Relaxed surfaces of SrRu2O6 (P-31m)

Miller indices refer to the conventional cell with roughly a = 5.2 Å, c = 5.2 Å. A slab's termination, or an adsorbate's site, needn't be the most stable one. Unless it was free, the lattice is the bulk crystal's, which may come from another functional.

A (2-1-12) slab (72 O, 24 Ru and 12 Sr atoms), relaxed in r2SCAN:
108
Lattice="9.034 0 0 0 14.8076 0 0 0 27.0323" pbc="T T F"
O 0 0.653 7.873
O 0 8.057 7.873
O 1.645 5.621 8.532
O 7.389 5.621 8.532
O 1.645 13.025 8.532
O 7.389 13.025 8.532
Ru 1.394 7.309 8.93
Ru 7.64 7.31 8.93
Ru 1.394 14.713 8.93
Ru 7.64 14.713 8.93
Sr 0 3.656 8.993
Sr 0 11.06 8.993
O 1.74 1.904 9.219
O 7.294 1.904 9.219
O 1.74 9.308 9.219
O 7.294 9.308 9.219
O 4.517 2.262 9.49
O 4.517 9.665 9.49
O 0 7.293 10.198
O 2.894 7.387 10.179
O 6.139 7.388 10.179
O 0 14.697 10.198
O 2.894 14.791 10.179
O 6.14 14.791 10.179
Ru 3.027 1.879 10.612
Ru 6.007 1.879 10.612
Ru 3.027 9.283 10.612
Ru 6.007 9.283 10.612
Sr 4.517 5.604 10.86
Sr 4.517 13.008 10.86
O 2.806 3.762 11.114
O 6.228 3.762 11.114
O 2.806 11.166 11.114
O 6.228 11.166 11.114
O 0 3.989 11.379
O 0 11.393 11.379
O 4.517 1.515 11.823
O 4.517 8.919 11.823
O 1.729 1.783 12.105
O 7.304 1.783 12.105
O 1.73 9.187 12.105
O 7.304 9.187 12.105
Ru 1.521 3.651 12.561
Ru 7.513 3.651 12.561
Ru 1.521 11.055 12.561
Ru 7.513 11.055 12.561
Sr 0 0.053 12.77
Sr 0 7.456 12.77
O 1.7 5.545 13.025
O 7.334 5.546 13.025
O 1.7 12.949 13.025
O 7.334 12.949 13.025
O 4.517 5.84 13.29
O 4.517 13.244 13.29
O 0 3.291 13.743
O 0 10.695 13.743
O 2.817 3.585 14.008
O 6.217 3.585 14.008
O 2.817 10.989 14.008
O 6.217 10.989 14.008
Sr 4.517 1.674 14.262
Sr 4.517 9.078 14.262
Ru 2.996 5.479 14.471
Ru 6.038 5.479 14.471
Ru 2.996 12.883 14.471
Ru 6.038 12.883 14.471
O 2.787 7.347 14.928
O 6.246 7.347 14.928
O 2.788 14.751 14.928
O 6.247 14.751 14.928
O 0 0.212 15.209
O 0 7.615 15.209
O 4.517 5.142 15.653
O 4.517 12.545 15.653
O 1.711 5.369 15.918
O 7.323 5.369 15.918
O 1.711 12.773 15.918
O 7.323 12.772 15.918
Sr 0 3.526 16.172
Sr 0 10.93 16.172
Ru 1.49 7.252 16.421
Ru 7.544 7.252 16.421
Ru 1.49 14.655 16.421
Ru 7.544 14.656 16.421
O 4.517 1.838 16.834
O 4.517 9.241 16.834
O 1.622 1.743 16.853
O 7.411 1.743 16.853
O 1.623 9.147 16.853
O 7.411 9.147 16.853
O 0 6.869 17.542
O 0 14.273 17.542
O 2.777 7.227 17.813
O 6.257 7.227 17.813
O 2.777 14.63 17.813
O 6.257 14.63 17.813
Sr 4.517 5.475 18.04
Sr 4.517 12.878 18.04
Ru 3.123 1.821 18.102
Ru 5.911 1.821 18.102
Ru 3.123 9.225 18.102
Ru 5.911 9.225 18.102
O 2.872 3.51 18.5
O 6.162 3.51 18.5
O 2.872 10.914 18.5
O 6.162 10.914 18.5
O 4.517 1.074 19.159
O 4.517 8.478 19.159

A (10-12) slab (60 O, 20 Ru and 10 Sr atoms), relaxed in r2SCAN with the first 36 atoms held:
90
Lattice="5.2158 0 0 0 20.9021 0 0 0 26.8523" pbc="T T F"
O 3.239 3.434 11.382
O 3.239 13.885 11.382
Ru 2.608 5.265 11.534
Ru 2.608 15.716 11.534
O 1.62 6.917 11.789
O 1.62 17.368 11.789
O 0.988 1.955 12.242
O 0.988 12.406 12.242
O 4.227 5.971 12.339
Sr 2.608 9.189 12.291
O 4.227 16.423 12.339
Sr 2.608 19.64 12.291
O 3.596 1.009 12.792
O 3.596 11.46 12.792
Ru 2.608 2.662 13.048
Ru 2.608 13.113 13.048
O 1.977 4.492 13.2
O 1.977 14.943 13.2
O 0.631 9.981 13.653
O 0.631 20.432 13.653
Ru 0 1.36 13.805
Ru 0 11.811 13.805
O 4.227 3.012 14.06
O 4.227 13.463 14.06
O 3.596 8.501 14.513
O 3.596 18.952 14.513
O 1.62 2.067 14.61
Sr 0 5.284 14.562
O 1.62 12.518 14.61
Sr 0 15.735 14.562
O 0.988 7.556 15.063
O 0.988 18.007 15.063
Ru 0 9.208 15.319
Ru 0 19.659 15.319
O 4.584 0.587 15.471
O 4.584 11.038 15.471
O 1.24 9.611 7.737
O 3.804 9.339 7.853
O 0.85 20.538 7.94
O 3.503 19.744 8.08
Sr 2.709 7.268 8.284
O 2.34 1.882 8.571
O 2.237 12.265 8.614
Ru 2.656 10.585 8.711
Ru 2.454 0.155 8.819
O 0.466 7.231 8.963
O 0.496 17.918 9.124
Ru 0.052 9.275 9.155
Ru 5.041 19.685 9.281
O 4.447 10.936 9.633
O 4.137 0.402 9.869
O 3.59 5.784 9.929
O 3.616 16.276 10.008
Sr 0.002 2.579 10.117
O 1.811 9.634 10.064
Sr 0.056 13.162 10.096
O 1.48 20.439 10.229
O 0.987 4.885 10.516
O 0.993 15.375 10.509
Ru 5.204 6.576 10.74
O 4.484 8.357 10.742
Ru 5.2 17.028 10.731
O 4.498 18.842 10.936
O 3.326 6.082 15.915
Ru 2.623 7.896 16.122
O 3.34 16.568 16.11
Ru 2.619 18.348 16.112
O 1.615 9.549 16.344
O 1.621 20.039 16.336
O 1.128 4.484 16.622
Sr 2.606 1.443 16.736
O 4.208 8.648 16.844
Sr 2.552 11.762 16.757
O 0.796 15.289 16.789
O 4.234 19.14 16.923
O 3.688 3.62 16.981
O 3.375 13.989 17.219
Ru 2.782 5.239 17.57
O 2.112 7.005 17.728
Ru 2.555 15.649 17.698
O 2.142 17.693 17.889
Ru 0.154 3.866 18.032
Ru 5.167 14.339 18.141
O 0.369 12.658 18.238
O 0.268 2.139 18.28
Sr 5.114 17.655 18.568
O 4.321 5.178 18.771
O 1.758 4.385 18.911
O 4.018 15.585 18.999
O 1.366 15.313 19.115

A (10-12) slab (60 O, 20 Ru and 10 Sr atoms), relaxed in r2SCAN with the first 36 atoms held:
90
Lattice="5.2158 0 0 0 20.9021 0 0 0 26.8523" pbc="T T F"
O 3.239 3.434 11.382
O 3.239 13.885 11.382
Ru 2.608 5.265 11.534
Ru 2.608 15.716 11.534
O 1.62 6.917 11.789
O 1.62 17.368 11.789
O 0.988 1.955 12.242
O 0.988 12.406 12.242
O 4.227 5.971 12.339
Sr 2.608 9.189 12.291
O 4.227 16.423 12.339
Sr 2.608 19.64 12.291
O 3.596 1.009 12.792
O 3.596 11.46 12.792
Ru 2.608 2.662 13.048
Ru 2.608 13.113 13.048
O 1.977 4.492 13.2
O 1.977 14.943 13.2
O 0.631 9.981 13.653
O 0.631 20.432 13.653
Ru 0 1.36 13.805
Ru 0 11.811 13.805
O 4.227 3.012 14.06
O 4.227 13.463 14.06
O 3.596 8.501 14.513
O 3.596 18.952 14.513
O 1.62 2.067 14.61
Sr 0 5.284 14.562
O 1.62 12.518 14.61
Sr 0 15.735 14.562
O 0.988 7.556 15.063
O 0.988 18.007 15.063
Ru 0 9.208 15.319
Ru 0 19.659 15.319
O 4.584 0.587 15.471
O 4.584 11.038 15.471
O 1.213 9.553 7.744
O 3.772 9.361 7.827
O 0.85 20.529 7.935
O 3.497 19.737 8.085
Sr 2.704 7.26 8.27
O 2.328 1.883 8.575
O 2.162 12.241 8.575
Ru 2.623 10.574 8.703
Ru 2.451 0.155 8.818
O 0.468 7.228 8.97
O 0.496 17.917 9.125
Ru 0.019 9.288 9.157
Ru 5.041 19.685 9.279
O 4.381 10.934 9.641
O 4.138 0.4 9.865
O 3.587 5.791 9.929
O 3.616 16.272 10.007
Sr 0.005 2.573 10.117
O 1.789 9.666 10.076
Sr 0.054 13.16 10.108
O 1.478 20.439 10.23
O 0.986 4.888 10.514
O 0.992 15.372 10.51
Ru 5.208 6.575 10.737
O 4.489 8.368 10.73
Ru 5.2 17.028 10.729
O 4.495 18.838 10.935
O 3.329 6.086 15.917
Ru 2.624 7.895 16.123
O 3.335 16.556 16.122
Ru 2.616 18.349 16.116
O 1.616 9.552 16.342
O 1.622 20.036 16.338
O 1.13 4.484 16.621
Sr 2.604 1.449 16.736
Sr 2.554 11.763 16.745
O 4.208 8.651 16.845
O 0.819 15.257 16.777
O 4.237 19.132 16.923
O 3.686 3.622 16.985
O 3.442 13.991 17.211
Ru 2.782 5.238 17.573
O 2.111 7.006 17.728
Ru 2.588 15.636 17.695
O 2.14 17.696 17.882
Ru 0.157 3.866 18.033
Ru 5.2 14.35 18.149
O 0.279 2.138 18.277
O 0.444 12.682 18.277
Sr 5.119 17.663 18.583
O 4.327 5.185 18.766
O 1.759 4.394 18.916
O 4.051 15.563 19.025
O 1.394 15.371 19.109

A (0001) slab (48 O, 16 Ru and 8 Sr atoms), relaxed in r2SCAN with the first 38 atoms held:
72
Lattice="5.2158 0 0 0 9.034 0 0 0 36.4188" pbc="T T F"
Sr 0 0 12.955
Sr 2.608 4.517 12.955
O 3.239 0 14.53
O 0.988 1.712 14.53
O 3.596 2.805 14.53
O 0.631 4.517 14.53
O 3.596 6.229 14.53
O 0.988 7.322 14.53
Ru 2.608 1.506 15.582
Ru 0 3.011 15.582
Ru 0 6.023 15.582
Ru 2.608 7.528 15.582
O 1.977 0 16.634
O 4.227 1.712 16.634
O 1.62 2.805 16.634
O 4.584 4.517 16.634
O 1.62 6.229 16.634
O 4.227 7.322 16.634
Sr 0 0 18.209
Sr 2.608 4.517 18.209
O 3.239 0 19.785
O 0.988 1.712 19.785
O 3.596 2.805 19.785
O 0.631 4.517 19.785
O 3.596 6.229 19.785
O 0.988 7.322 19.785
Ru 2.608 1.506 20.837
Ru 0 3.011 20.837
Ru 0 6.023 20.837
Ru 2.608 7.528 20.837
O 1.977 0 21.888
O 4.227 1.712 21.888
O 1.62 2.805 21.888
O 4.584 4.517 21.888
O 1.62 6.229 21.888
O 4.227 7.322 21.888
Sr 0 0 23.464
Sr 2.608 4.517 23.464
Sr 5.199 9.033 8.196
O 3.107 0.001 9.149
O 1.007 1.765 9.223
O 3.639 2.733 9.242
O 3.642 6.304 9.24
O 1.01 7.268 9.222
O 0.594 4.517 9.297
Ru 2.608 1.531 10.323
Ru 5.204 3.035 10.295
Ru 5.206 5.999 10.295
Ru 2.61 7.503 10.323
O 1.926 0 11.322
O 4.239 1.663 11.338
O 4.241 7.371 11.337
O 1.635 2.816 11.366
O 4.563 4.518 11.373
O 1.637 6.218 11.364
O 3.261 -0.001 25.046
O 0.973 1.701 25.053
O 3.584 2.854 25.081
O 0.682 4.517 25.097
O 3.582 6.18 25.081
O 0.97 7.333 25.054
Ru 2.619 1.481 26.124
Ru 5.215 2.986 26.096
Ru 5.214 6.048 26.096
Ru 2.618 7.552 26.124
O 2.014 0 27.122
O 4.185 1.784 27.177
O 1.601 2.752 27.196
O 1.598 6.283 27.197
O 4.182 7.247 27.179
O 4.716 4.516 27.27
Sr 2.625 4.518 28.223

A (10-11) slab (72 O, 24 Ru and 12 Sr atoms), relaxed in r2SCAN with the first 36 atoms held:
108
Lattice="5.2158 0 0 0 13.8586 0 0 0 34.7272" pbc="T T F"
O 3.596 1.119 14.551
O 4.584 3.83 14.624
O 0.988 8.049 14.551
O 1.977 10.76 14.624
Ru 0 2.051 15.08
Ru 2.608 8.981 15.08
O 0.988 0.407 15.38
O 3.596 7.336 15.38
Sr 2.608 5.025 15.651
Sr 0 11.954 15.651
O 1.62 2.714 15.922
O 4.227 9.644 15.922
Ru 2.608 1.07 16.222
Ru 0 7.999 16.222
O 0.631 6.22 16.678
O 3.239 13.149 16.678
O 4.227 2.002 16.751
O 1.62 8.931 16.751
O 1.977 0.886 18.049
O 3.596 5.104 17.976
O 4.584 7.815 18.049
O 0.988 12.034 17.976
Ru 0 6.036 18.505
Ru 2.608 12.965 18.505
O 0.988 4.391 18.805
O 3.596 11.321 18.805
Sr 0 2.081 19.076
Sr 2.608 9.01 19.076
O 1.62 6.699 19.347
O 4.227 13.629 19.347
Ru 2.608 5.055 19.647
Ru 0 11.984 19.647
O 3.239 3.276 20.103
O 0.631 10.205 20.103
O 4.227 5.986 20.176
O 1.62 12.916 20.176
O 2.458 2.586 7.531
O 5.096 9.512 7.525
O 1.07 0.03 7.778
O 3.693 6.955 7.778
O 1.023 6.418 8.338
O 3.617 13.351 8.335
Ru 2.587 1.085 8.363
Ru 5.21 8.012 8.359
Sr 5.2 4.029 8.848
Sr 2.575 10.962 8.849
O 4.368 1.729 9.163
O 1.773 8.655 9.164
Ru 0.01 0.048 9.324
Ru 2.632 6.976 9.325
O 3.217 5.135 9.794
O 0.598 12.067 9.793
O 1.643 1.006 9.957
O 4.264 7.936 9.953
O 0.951 4.045 11.091
O 3.553 10.976 11.09
O 1.919 6.719 11.154
O 4.518 13.649 11.156
Ru 2.579 4.986 11.628
Ru 5.182 11.916 11.628
O 3.572 3.336 11.963
O 0.96 10.266 11.961
Sr 2.634 1.023 12.276
Sr 0.03 7.95 12.274
O 4.199 5.648 12.465
O 1.587 12.578 12.464
Ru 5.19 4.002 12.785
Ru 2.578 10.932 12.784
O 0.616 2.225 13.247
O 3.222 9.155 13.246
O 1.595 4.935 13.308
O 4.199 11.864 13.309
O 1.013 2.171 21.419
O 3.625 9.101 21.419
O 1.992 4.881 21.48
O 4.601 11.81 21.481
Ru 2.634 3.104 21.943
Ru 0.03 10.033 21.943
O 3.624 1.457 22.262
O 1.021 8.386 22.263
Sr 5.189 6.083 22.452
Sr 2.578 13.014 22.453
O 4.252 3.77 22.764
O 1.648 10.698 22.766
Ru 0.029 2.12 23.099
Ru 2.642 9.048 23.099
O 0.689 0.386 23.573
O 1.657 3.061 23.636
O 3.305 7.315 23.571
O 4.271 9.988 23.637
O 0.965 6.1 24.771
O 3.559 13.028 24.775
O 4.606 1.971 24.933
O 2.009 8.897 24.934
Ru 5.191 0.13 25.403
Ru 2.598 7.057 25.403
O 3.456 5.377 25.564
O 0.835 12.31 25.563
Sr 2.624 3.077 25.879
Sr 0.033 10.003 25.878
O 1.585 0.688 26.389
Ru 0.021 6.021 26.364
O 4.207 7.614 26.392
Ru 2.614 12.953 26.368
O 4.13 0.15 26.95
O 1.538 7.076 26.949
O 0.149 4.52 27.196
O 2.727 11.453 27.203
